Relaxed surfaces of ReZr8 (C2/m)

Miller indices refer to the conventional cell with roughly a = 10.6 Å, b = 5.0 Å, c = 9.2 Å, beta = 125.3°. A slab's termination, or an adsorbate's site, needn't be the most stable one. Unless it was free, the lattice is the bulk crystal's, which may come from another functional.

A (001) slab (2 Re and 16 Zr atoms), relaxed in r2SCAN with the first 7 atoms held:
18
Lattice="4.8556 0 0 -2.4278 5.2332 0 0 0 29.5719" pbc="T T F"
Zr 2.428 3.623 12.347
Zr 0 1.347 13.422
Zr 0 4.441 14.249
Zr 2.428 2.166 15.323
Zr 0 0.015 16.208
Zr 0 3.194 16.983
Re 2.428 0.555 17.747
Zr 0 1.418 7.698
Zr 0 4.618 8.437
Zr 2.428 2.58 9.017
Re 2.428 5.22 9.913
Zr 0 2.625 10.645
Zr 2.428 0.564 11.465
Zr 2.428 3.148 18.627
Zr 0 1.05 19.262
Zr 0 4.117 20.195
Zr 2.428 1.773 21.201
Zr 2.428 4.864 21.829

A (001) slab (6 Re and 48 Zr atoms), relaxed in r2SCAN:
54
Lattice="4.8556 0 0 -2.4278 15.6995 0 0 0 31.4733" pbc="T T F"
Zr 2.428 11.155 7.642
Zr 2.428 13.953 8.292
Zr 0 9.141 8.542
Zr 0 12.054 9.357
Zr 2.428 6.831 9.537
Zr 0 1.328 9.567
Zr 0 4.683 10.284
Zr 2.428 9.859 10.331
Zr 0 15.066 10.261
Zr 2.428 2.62 10.867
Zr 2.428 13.057 11.003
Zr 0 7.793 11.077
Re 2.428 5.217 11.745
Re 0 10.421 11.829
Re 2.428 15.668 11.848
Zr 0 2.607 12.505
Zr 0 13.026 12.579
Zr 2.428 7.789 12.658
Zr 2.428 0.549 13.349
Zr 0 5.738 13.374
Zr 2.428 10.999 13.37
Zr 2.428 3.599 14.226
Zr 0 8.858 14.255
Zr 2.428 14.086 14.26
Zr 0 1.364 15.287
Zr 0 11.832 15.31
Zr 2.428 6.561 15.352
Zr 2.428 9.694 16.121
Zr 0 4.422 16.164
Zr 0 14.89 16.186
Zr 2.428 2.168 17.214
Zr 0 7.397 17.218
Zr 2.428 12.656 17.247
Zr 0 0.006 18.124
Zr 2.428 5.255 18.103
Zr 0 10.516 18.099
Zr 2.428 8.466 18.816
Zr 0 3.229 18.894
Zr 0 13.648 18.969
Re 2.428 0.586 19.625
Re 0 5.834 19.644
Re 2.428 11.037 19.729
Zr 0 8.461 20.397
Zr 2.428 3.198 20.47
Zr 2.428 13.634 20.607
Zr 2.428 6.396 21.143
Zr 0 1.189 21.212
Zr 0 11.572 21.19
Zr 2.428 9.423 21.936
Zr 0 14.927 21.906
Zr 0 4.2 22.117
Zr 0 7.113 22.932
Zr 2.428 2.301 23.182
Zr 2.428 5.099 23.831
